Relaxed structures from a DFT study of one Ni atom on free-standing monolayer 1H-MoSe2 with two neighbouring empty Se columns

They can include metastable forms and reference structures, such as a clean host or a free molecule. Learned potentials proposed many of the starting structures, and made any amorphous part.

A slab (Mo27NiSe50), relaxed in r2SCAN+rVV10:
78
Lattice="14.8664 8.5831 0 -14.8664 8.5831 0 0 0 17" pbc="T T F"
Se 0.826 0.517 6.553
Se 0.832 4.142 6.62
Se -5.751 4.338 6.648
Se 4.184 4.34 6.556
Se -2.414 4.383 6.582
Se 2.533 7.125 6.645
Se -4.113 7.188 6.643
Se -0.77 7.172 6.631
Se 5.871 7.207 6.627
Se 9.234 7.214 6.641
Se -10.967 7.267 6.645
Se -9.06 10.026 6.566
Se -5.731 10.043 6.632
Se -2.409 10.036 6.633
Se 0.897 10.019 6.636
Se 4.185 10.046 6.635
Se 7.526 10.075 6.638
Se 10.956 10.071 6.627
Se -7.366 12.91 6.635
Se -4.023 12.909 6.631
Se -0.699 12.925 6.61
Se 2.476 12.95 6.629
Se -2.223 15.783 6.593
Se -7.488 7.21 6.676
Se 5.767 12.94 6.659
Mo 0.136 2.314 8.196
Mo -2.261 2.572 8.249
Mo 4.35 2.529 8.264
Mo 2.554 5.172 8.267
Mo -7.431 5.281 8.303
Mo -4.106 5.287 8.298
Mo -0.774 5.261 8.286
Mo 5.828 5.294 8.273
Mo -12.758 7.739 8.317
Mo -2.429 8.127 8.294
Mo 0.881 8.11 8.287
Mo 4.195 8.128 8.285
Mo 10.959 8.15 8.271
Mo -9.201 8.207 8.295
Mo -5.767 8.151 8.297
Mo 7.542 8.159 8.279
Mo -7.402 10.971 8.278
Mo -4.061 10.996 8.286
Mo -0.746 10.987 8.29
Mo 2.527 10.995 8.295
Mo 5.83 11.006 8.295
Mo 9.198 11.012 8.288
Mo -5.679 13.868 8.275
Mo -2.328 13.863 8.279
Mo 0.867 13.934 8.293
Mo 4.076 13.912 8.309
Mo -0.416 16.28 8.275
Se 0.823 4.09 9.921
Se -5.753 4.326 9.948
Se 7.499 4.332 9.914
Se 2.533 7.111 9.916
Se -7.489 7.218 9.921
Se -0.762 7.17 9.945
Se 5.875 7.198 9.931
Se 9.239 7.213 9.906
Se -2.412 10.041 9.947
Se 0.893 10.014 9.945
Se 4.185 10.034 9.95
Se -5.738 10.057 9.943
Se 7.532 10.061 9.938
Se 10.983 10.058 9.915
Se -4.027 12.917 9.928
Se 5.77 12.93 9.945
Se -2.234 15.788 9.949
Se 0.693 0.569 10.045
Se 4.178 4.336 9.981
Se -2.379 4.355 10.033
Se -4.109 7.194 9.951
Se -10.946 7.278 9.982
Se -9.07 10.05 9.99
Se -0.71 12.931 9.963
Se 2.466 12.947 9.969
Ni -0.926 2.389 10.447

A slab (Mo27NiSe50, net moment 2 μB), relaxed in r2SCAN+rVV10:
78
Lattice="14.8664 8.5831 0 -14.8664 8.5831 0 0 0 17" pbc="T T F"
Se -9.077 10.021 6.746
Se 0.746 0.548 6.784
Se -5.744 4.321 6.843
Se 4.137 4.314 6.769
Se 7.492 4.34 6.825
Se -2.422 4.413 6.756
Se 2.524 7.115 6.836
Se -7.484 7.198 6.838
Se -4.125 7.22 6.805
Se -0.775 7.178 6.813
Se 5.871 7.185 6.834
Se -10.95 7.266 6.812
Se -2.42 10.045 6.8
Se 0.898 10.009 6.812
Se 4.195 10.024 6.822
Se -5.759 10.063 6.81
Se 7.538 10.059 6.844
Se -4.037 12.912 6.817
Se -0.693 12.904 6.793
Se 2.498 12.93 6.79
Se 5.778 12.919 6.834
Se -2.261 15.745 6.79
Se 0.802 4.11 6.859
Se 9.247 7.228 6.859
Se 10.968 10.082 6.893
Mo -0.429 16.21 8.434
Mo 0.095 2.35 8.546
Mo -2.313 2.692 8.532
Mo 2.521 5.181 8.482
Mo -7.431 5.28 8.479
Mo -4.109 5.339 8.474
Mo -0.793 5.286 8.484
Mo 5.817 5.263 8.477
Mo -12.796 7.701 8.46
Mo -2.444 8.149 8.464
Mo 0.878 8.111 8.471
Mo 4.19 8.111 8.478
Mo 7.539 8.147 8.491
Mo 10.95 8.134 8.53
Mo -9.171 8.201 8.47
Mo -5.786 8.163 8.464
Mo -7.427 10.996 8.468
Mo -4.074 10.996 8.461
Mo -0.75 10.971 8.466
Mo 2.532 10.981 8.471
Mo 5.834 10.994 8.485
Mo 9.192 11.005 8.505
Mo -10.518 11.077 8.475
Mo -2.33 13.829 8.463
Mo -5.69 13.871 8.477
Mo 0.9 13.884 8.471
Mo 4.088 13.896 8.475
Ni 13.292 9.238 9.648
Se 0.809 4.155 10.138
Se -5.749 4.348 10.13
Se 7.492 4.33 10.122
Se 2.52 7.123 10.117
Se -7.48 7.21 10.102
Se -4.128 7.235 10.126
Se -0.781 7.199 10.131
Se 5.86 7.178 10.13
Se 9.221 7.202 10.136
Se -10.948 7.271 10.121
Se -2.423 10.046 10.124
Se 0.893 10.012 10.125
Se 4.183 10.025 10.135
Se -5.755 10.062 10.116
Se 7.521 10.056 10.147
Se -4.035 12.895 10.114
Se -0.697 12.894 10.144
Se 2.491 12.925 10.149
Se 5.773 12.927 10.125
Se 4.142 4.311 10.186
Se -2.441 4.464 10.213
Se -9.071 10.02 10.196
Se 10.965 10.091 10.197
Se -2.285 15.661 10.241
Se 0.806 0.555 10.254

A slab (Mo27NiSe50, net moment 2 μB), relaxed in r2SCAN+rVV10:
78
Lattice="14.8664 8.5831 0 -14.8664 8.5831 0 0 0 17" pbc="T T F"
Se 0.81 0.506 6.74
Se -5.748 4.342 6.848
Se -2.403 4.343 6.799
Se 4.188 4.39 6.757
Se 2.515 7.135 6.835
Se -10.894 7.187 6.779
Se -0.792 7.161 6.834
Se 5.887 7.223 6.825
Se -2.447 10.041 6.85
Se 0.859 10.008 6.831
Se 4.179 10.033 6.814
Se 7.543 10.064 6.828
Se -0.737 12.922 6.814
Se 2.443 12.907 6.806
Se 5.785 12.911 6.834
Se -2.2 15.802 6.843
Se 0.842 4.098 6.853
Se -7.507 7.238 6.885
Se -4.134 7.204 6.853
Se 9.257 7.218 6.863
Se -9.167 10.084 6.888
Se -5.778 10.068 6.873
Se 10.978 10.071 6.862
Se -7.355 12.914 6.864
Se -4.025 12.923 6.867
Mo -12.715 7.682 8.413
Mo 0.134 2.295 8.48
Mo -2.205 2.557 8.497
Mo 4.152 2.607 8.514
Mo 2.567 5.201 8.478
Mo -7.437 5.292 8.495
Mo -4.106 5.297 8.5
Mo -0.766 5.252 8.489
Mo 5.844 5.321 8.476
Mo -2.448 8.13 8.503
Mo 0.861 8.107 8.484
Mo 4.189 8.131 8.473
Mo -9.223 8.153 8.545
Mo -5.796 8.161 8.519
Mo 7.554 8.165 8.486
Mo 10.965 8.16 8.504
Mo -7.443 11.004 8.524
Mo -4.087 11.006 8.517
Mo -0.772 10.985 8.496
Mo 2.512 10.97 8.478
Mo 5.836 10.985 8.475
Mo 9.194 11.014 8.492
Mo -5.678 13.882 8.507
Mo -2.325 13.878 8.512
Mo 0.848 13.889 8.487
Mo 4.068 13.852 8.466
Mo -0.358 16.29 8.502
Ni -11.6 9.338 9.64
Se 0.853 4.105 10.102
Se -5.753 4.333 10.143
Se 7.492 4.36 10.143
Se 2.524 7.137 10.119
Se -0.776 7.157 10.149
Se 5.876 7.225 10.132
Se 9.244 7.232 10.134
Se 0.875 10.006 10.14
Se 4.181 10.029 10.133
Se 7.53 10.066 10.14
Se 10.971 10.081 10.135
Se 2.455 12.899 10.148
Se 5.769 12.9 10.119
Se -2.392 4.345 10.193
Se 4.198 4.403 10.188
Se -10.899 7.111 10.216
Se -7.492 7.204 10.154
Se -4.119 7.194 10.162
Se -2.429 10.037 10.162
Se -9.205 10.079 10.218
Se -5.774 10.065 10.173
Se -4.027 12.931 10.159
Se -0.716 12.918 10.18
Se -2.201 15.818 10.176
Se 0.882 0.593 10.26

A slab (Mo27NiSe50, net moment 2 μB), relaxed in r2SCAN+rVV10:
78
Lattice="14.8664 8.5831 0 -14.8664 8.5831 0 0 0 17" pbc="T T F"
Se 0.818 0.569 6.805
Se 0.778 4.106 6.838
Se -5.751 4.328 6.848
Se 4.166 4.296 6.808
Se 7.505 4.348 6.831
Se -2.43 4.424 6.76
Se 2.526 7.089 6.841
Se -10.942 7.22 6.798
Se -7.507 7.214 6.845
Se -4.137 7.23 6.809
Se -0.78 7.186 6.816
Se 5.881 7.192 6.833
Se 0.897 10.003 6.817
Se 4.197 10.012 6.825
Se -9.136 10.06 6.816
Se -5.766 10.07 6.811
Se -2.424 10.052 6.805
Se 7.545 10.056 6.849
Se -4.021 12.925 6.823
Se -0.682 12.908 6.797
Se 2.504 12.911 6.797
Se 5.787 12.905 6.84
Se -2.224 15.768 6.8
Se 9.265 7.236 6.862
Se 10.971 10.09 6.895
Mo -0.371 16.223 8.435
Mo 0.1 2.386 8.541
Mo 4.158 2.455 8.473
Mo -2.315 2.703 8.533
Mo 2.521 5.14 8.481
Mo -7.437 5.286 8.484
Mo -4.119 5.347 8.478
Mo -0.794 5.293 8.486
Mo 5.833 5.279 8.477
Mo -12.734 7.69 8.47
Mo 0.877 8.105 8.473
Mo 4.192 8.099 8.481
Mo 7.55 8.145 8.495
Mo 10.968 8.147 8.533
Mo -9.216 8.192 8.476
Mo -5.801 8.174 8.468
Mo -2.452 8.155 8.467
Mo -7.425 11.002 8.469
Mo -4.08 11.005 8.465
Mo -0.75 10.974 8.47
Mo 2.536 10.967 8.476
Mo 5.837 10.982 8.491
Mo 9.195 11.009 8.51
Mo -2.309 13.844 8.467
Mo -5.673 13.881 8.479
Mo 0.916 13.878 8.476
Mo 4.098 13.875 8.483
Ni 13.316 9.245 9.638
Se 4.167 4.288 10.146
Se 7.504 4.337 10.119
Se -5.753 4.353 10.135
Se 2.521 7.094 10.114
Se -7.503 7.227 10.106
Se -4.139 7.244 10.129
Se -0.785 7.204 10.133
Se 5.868 7.181 10.136
Se 9.24 7.209 10.138
Se 0.891 10.004 10.127
Se 4.184 10.01 10.14
Se -9.135 10.064 10.129
Se -5.763 10.071 10.121
Se -2.428 10.053 10.126
Se -4.019 12.908 10.114
Se -0.687 12.897 10.148
Se 5.783 12.913 10.132
Se 0.858 0.582 10.234
Se 0.789 4.148 10.157
Se -2.448 4.473 10.213
Se -10.939 7.227 10.153
Se 7.527 10.051 10.152
Se 10.976 10.096 10.199
Se 2.496 12.905 10.155
Se -2.251 15.68 10.24

A slab (Mo27NiSe50), relaxed in r2SCAN+rVV10:
78
Lattice="14.8664 8.5831 0 -14.8664 8.5831 0 0 0 17" pbc="T T F"
Se -2.132 15.77 6.75
Se 0.713 4.22 6.805
Se 4.08 4.213 6.827
Se -5.756 4.334 6.845
Se 7.469 4.311 6.845
Se -2.48 4.452 6.775
Se -10.892 7.132 6.833
Se 2.495 7.101 6.846
Se 5.847 7.14 6.839
Se -0.819 7.223 6.837
Se 9.247 7.196 6.832
Se -9.195 10.013 6.845
Se 0.875 10.013 6.839
Se 4.176 9.994 6.836
Se 7.533 10.024 6.836
Se -5.793 10.065 6.849
Se -2.447 10.069 6.841
Se 10.988 10.066 6.764
Se -0.671 12.932 6.819
Se 2.494 12.894 6.826
Se 5.793 12.87 6.849
Se -7.493 7.189 6.863
Se -4.154 7.23 6.853
Se -4.009 12.936 6.857
Se 1.94 1.154 7.049
Ni 13.29 9.359 7.329
Mo 3.962 2.305 8.429
Mo 10.979 8.143 8.445
Mo 0.213 2.478 8.499
Mo -2.291 2.714 8.471
Mo 2.437 5.154 8.476
Mo 5.783 5.221 8.484
Mo -7.434 5.258 8.499
Mo -4.139 5.324 8.511
Mo -0.845 5.323 8.498
Mo -9.203 8.114 8.499
Mo 0.854 8.112 8.494
Mo 4.172 8.079 8.487
Mo 7.549 8.111 8.478
Mo -5.815 8.163 8.506
Mo -2.473 8.171 8.506
Mo 5.838 10.948 8.491
Mo -7.47 10.986 8.495
Mo -4.097 11.019 8.497
Mo -0.762 10.994 8.493
Mo 2.521 10.956 8.498
Mo 9.205 11.002 8.476
Mo 4.118 13.816 8.51
Mo -5.689 13.874 8.484
Mo -2.276 13.9 8.488
Mo 0.938 13.922 8.491
Mo -12.618 7.69 8.562
Mo -0.286 16.379 8.568
Se 4.074 4.189 10.094
Se -5.762 4.307 10.147
Se 7.471 4.324 10.128
Se 2.503 7.087 10.128
Se 5.853 7.14 10.125
Se -7.496 7.189 10.144
Se 9.272 7.214 10.11
Se -9.228 10.029 10.102
Se 4.181 9.986 10.148
Se 7.548 10.02 10.126
Se 10.98 10.081 10.075
Se -4.007 12.951 10.126
Se 0.964 0.65 10.223
Se 0.726 4.201 10.182
Se -10.872 7.137 10.224
Se -4.151 7.231 10.165
Se -0.81 7.22 10.162
Se 0.873 10.01 10.152
Se -5.796 10.075 10.15
Se -2.445 10.079 10.158
Se -0.676 12.939 10.155
Se 2.486 12.896 10.176
Se 5.801 12.856 10.151
Se -2.131 15.813 10.168
Se -2.443 4.423 10.25

A slab (Mo27NiSe50, net moment 2 μB), relaxed in r2SCAN+rVV10:
78
Lattice="14.8664 8.5831 0 -14.8664 8.5831 0 0 0 17" pbc="T T F"
Se 0.855 0.553 6.788
Se -2.437 4.38 6.795
Se 4.193 4.362 6.766
Se -10.89 7.163 6.805
Se -4.128 7.209 6.84
Se -0.786 7.171 6.838
Se 5.892 7.201 6.846
Se -2.42 10.038 6.841
Se 0.887 9.992 6.846
Se 4.192 10.002 6.841
Se 7.544 10.047 6.844
Se -9.102 10.059 6.838
Se -5.74 10.059 6.843
Se -0.706 12.905 6.817
Se 2.48 12.883 6.823
Se -2.175 15.803 6.833
Se 0.785 4.112 6.858
Se -5.752 4.328 6.85
Se 7.522 4.342 6.857
Se 2.523 7.092 6.869
Se -7.495 7.207 6.875
Se 9.269 7.215 6.869
Se 10.966 10.066 6.853
Se -4.004 12.922 6.853
Se 5.792 12.883 6.853
Ni 2.425 1.408 8.5
Mo 0.047 2.361 8.5
Mo -2.287 2.602 8.501
Mo 4.267 2.61 8.5
Mo 2.556 5.139 8.5
Mo -7.431 5.269 8.501
Mo -4.122 5.315 8.501
Mo -0.801 5.274 8.5
Mo 5.863 5.302 8.5
Mo -12.658 7.608 8.501
Mo -2.446 8.134 8.501
Mo 0.867 8.092 8.5
Mo 4.2 8.1 8.5
Mo 7.564 8.149 8.501
Mo -9.216 8.16 8.5
Mo -5.783 8.159 8.5
Mo 10.987 8.161 8.501
Mo -7.39 10.995 8.5
Mo -4.061 11.002 8.501
Mo -0.753 10.97 8.501
Mo 2.533 10.951 8.501
Mo 5.845 10.964 8.501
Mo 9.197 11.002 8.501
Mo 4.097 13.83 8.501
Mo -5.657 13.871 8.501
Mo -2.303 13.868 8.501
Mo 0.886 13.852 8.501
Mo -0.332 16.256 8.501
Se 0.785 4.112 10.143
Se 7.522 4.342 10.144
Se 2.523 7.092 10.131
Se -7.495 7.207 10.125
Se 9.269 7.215 10.133
Se 10.966 10.066 10.148
Se -4.004 12.922 10.148
Se 5.792 12.883 10.148
Se 0.855 0.553 10.214
Se -5.752 4.328 10.151
Se -2.437 4.38 10.206
Se 4.192 4.361 10.234
Se -10.89 7.164 10.197
Se -4.128 7.209 10.161
Se -0.786 7.171 10.162
Se 5.892 7.2 10.154
Se -2.42 10.038 10.161
Se 0.887 9.992 10.156
Se 4.192 10.002 10.16
Se 7.544 10.047 10.157
Se -9.102 10.06 10.162
Se -5.741 10.059 10.158
Se -0.706 12.905 10.184
Se 2.48 12.883 10.178
Se -2.175 15.803 10.169
